Relaxed structures from a DFT study of a vacancy of As next to interstitial H in InGaAs2 (P-4m2); In and Ga in alternate (001) planes (the real alloy is mostly random)

They can include metastable forms, forms that only their symmetry keeps from distorting, and reference structures, such as a clean host or a free molecule. Many lattices were held, and may come from another functional. Learned potentials proposed many of the starting structures, and made any amorphous part.

A supercell with the defect (107 As, 54 Ga, 1 H and 54 In atoms, charge +2), relaxed in r2SCAN:
216
Lattice="12.459 -12.459 0 12.459 12.459 0 0 0 17.7673" pbc="T T T"
In 12.469 -8.326 0.013
In 8.312 -4.15 0.002
In 12.453 -4.15 0.003
In 8.294 0.025 0.012
In 12.47 0.025 0.012
In 20.755 4.133 0.013
As 12.466 -10.403 1.61
As 8.302 -6.234 1.6
As 12.463 -6.234 1.6
As 16.604 -6.224 1.606
As 4.162 -2.077 1.606
As 8.301 -2.066 1.6
As 12.463 -2.066 1.6
As 16.603 -2.077 1.606
As 20.76 -2.081 1.611
As 4.152 2.079 1.599
As 8.299 2.101 1.611
As 12.466 2.101 1.611
As 16.612 2.079 1.599
As 20.758 2.056 1.611
As 8.3 6.24 1.611
As 12.464 6.24 1.61
As 16.62 6.235 1.606
As 12.465 10.378 1.611
Ga 10.382 -6.259 2.929
Ga 10.382 -2.053 2.929
Ga 22.841 2.046 2.95
Ga 6.234 -6.232 2.957
Ga 14.531 -6.232 2.958
Ga 18.68 -6.227 2.959
Ga 2.085 -2.085 2.958
Ga 6.234 -2.081 2.958
Ga 14.531 -2.081 2.958
Ga 18.68 -2.086 2.958
Ga 2.084 2.055 2.959
Ga 6.222 2.092 2.959
Ga 10.382 2.1 2.951
Ga 14.543 2.092 2.959
Ga 18.681 2.055 2.959
Ga 10.382 6.235 2.956
Ga 14.543 6.233 2.959
Ga 10.383 10.371 2.956
As 10.382 -8.324 4.297
As 14.552 -8.314 4.303
As 6.233 -4.156 4.322
As 10.382 -4.155 4.25
As 14.532 -4.156 4.322
As 18.676 -4.155 4.318
As 2.09 -0.016 4.32
As 6.212 0.002 4.305
As 10.382 0.011 4.298
As 14.553 0.002 4.305
As 18.675 -0.015 4.32
As 22.842 -0.018 4.317
As 18.671 4.145 4.303
As 6.216 4.163 4.321
As 10.382 4.166 4.317
As 14.549 4.164 4.32
As 10.383 8.304 4.316
As 14.548 8.304 4.318
In 12.469 -8.355 5.879
In 16.606 -8.296 5.937
In 8.347 -4.151 5.869
In 12.418 -4.151 5.869
In 20.759 -4.151 5.913
In 4.159 -4.15 5.931
In 16.606 -4.15 5.931
In 4.158 -0.006 5.938
In 16.607 -0.005 5.938
In 20.758 -0.027 5.912
In 8.296 0.051 5.882
In 12.469 0.051 5.882
In 20.755 4.104 5.879
In 8.299 4.183 5.913
In 12.466 4.183 5.913
In 16.618 4.163 5.937
In 12.465 8.308 5.913
In 12.466 12.432 5.912
As 12.463 -10.403 7.52
As 8.291 -6.231 7.5
As 12.475 -6.231 7.5
As 16.587 -6.217 7.549
As 4.179 -2.084 7.55
As 8.293 -2.074 7.502
As 12.473 -2.074 7.502
As 16.587 -2.084 7.55
As 20.754 -2.088 7.536
As 4.153 2.079 7.53
As 8.302 2.101 7.522
As 12.462 2.101 7.522
As 16.612 2.079 7.53
As 20.761 2.055 7.52
As 8.295 6.245 7.537
As 12.47 6.245 7.537
As 16.637 6.242 7.549
As 12.47 10.371 7.536
Ga 10.383 -6.751 8.569
Ga 10.383 -1.565 8.581
Ga 14.526 -6.252 8.917
Ga 18.676 -6.223 8.891
Ga 2.089 -2.089 8.89
Ga 6.24 -2.059 8.919
Ga 14.525 -2.059 8.919
Ga 18.676 -2.089 8.89
Ga 22.841 1.971 8.857
Ga 2.078 2.054 8.877
Ga 6.227 2.093 8.878
Ga 14.537 2.093 8.878
Ga 18.686 2.054 8.876
Ga 10.382 2.177 8.861
Ga 14.548 6.236 8.891
Ga 18.698 6.207 8.917
Ga 10.382 6.255 8.88
Ga 10.383 10.353 8.879
As 14.543 -8.329 10.238
As 2.079 -0.01 10.238
As 6.222 0.019 10.24
As 14.543 0.019 10.24
As 18.686 -0.01 10.238
As 22.841 -0.05 10.249
As 18.68 4.13 10.238
As 6.227 4.159 10.239
As 14.538 4.159 10.239
As 10.382 -8.435 10.275
As 6.423 -4.155 10.251
As 14.342 -4.155 10.251
As 18.621 -4.155 10.252
As 10.382 0.125 10.281
As 10.382 4.201 10.251
As 10.383 8.305 10.256
As 14.603 8.304 10.253
H 10.383 -4.148 11.271
In 4.264 -4.151 11.836
In 16.501 -4.15 11.836
In 20.731 -4.148 11.839
In 20.757 -0.013 11.847
In 8.298 4.175 11.849
In 12.467 4.175 11.849
In 12.493 8.311 11.838
In 12.467 12.446 11.848
In 12.495 -8.33 11.857
In 8.479 -4.148 11.937
In 12.287 -4.147 11.937
In 4.144 0.007 11.854
In 8.27 0.033 11.861
In 12.495 0.033 11.86
In 16.621 0.007 11.854
In 20.729 4.129 11.856
In 4.16 4.153 11.854
In 16.605 4.153 11.854
As 16.596 -6.222 13.444
As 4.169 -2.079 13.444
As 16.596 -2.079 13.444
As 16.628 6.237 13.444
As 12.456 -10.398 13.459
As 8.336 -6.259 13.466
As 12.428 -6.259 13.466
As 20.758 -2.082 13.454
As 8.336 -2.04 13.467
As 12.429 -2.039 13.467
As 4.153 2.08 13.457
As 8.308 2.101 13.462
As 12.457 2.101 13.462
As 16.612 2.08 13.457
As 20.767 2.06 13.459
As 8.301 6.244 13.454
As 12.464 6.244 13.454
As 12.466 10.377 13.454
Ga 6.228 -6.226 14.807
Ga 14.537 -6.226 14.807
Ga 18.681 -6.222 14.801
Ga 6.228 -2.082 14.808
Ga 14.537 -2.082 14.808
Ga 18.68 -2.088 14.801
Ga 2.078 2.067 14.809
Ga 6.227 2.082 14.81
Ga 10.382 2.09 14.817
Ga 14.538 2.082 14.811
Ga 18.687 2.067 14.809
Ga 22.841 2.06 14.815
Ga 10.382 6.237 14.804
Ga 14.543 6.237 14.801
Ga 10.383 10.371 14.803
Ga 14.543 10.371 14.801
Ga 10.382 -6.269 14.854
Ga 10.382 -2.042 14.854
As 10.382 -8.339 16.19
As 14.526 -8.308 16.152
As 6.241 -4.154 16.158
As 10.383 -4.154 16.159
As 14.524 -4.154 16.158
As 18.68 -4.154 16.16
As 2.085 -0.01 16.155
As 6.237 0 16.153
As 10.382 0.029 16.19
As 14.528 0 16.153
As 18.68 -0.01 16.155
As 22.841 -0.015 16.161
As 6.22 4.162 16.157
As 10.382 4.166 16.163
As 14.545 4.162 16.157
As 18.698 4.151 16.152
As 10.382 8.305 16.162
As 14.544 8.305 16.16
In 16.602 -8.297 17.762
In 4.16 -4.15 17.763
In 16.605 -4.15 17.764
In 20.761 -4.15 17.763
In 4.16 -0.003 17.762
In 16.605 -0.003 17.762
In 20.758 -0.016 17.76
In 8.298 4.174 17.762
In 12.466 4.174 17.762
In 16.621 4.162 17.762
In 12.463 8.309 17.763
In 12.466 12.443 17.76
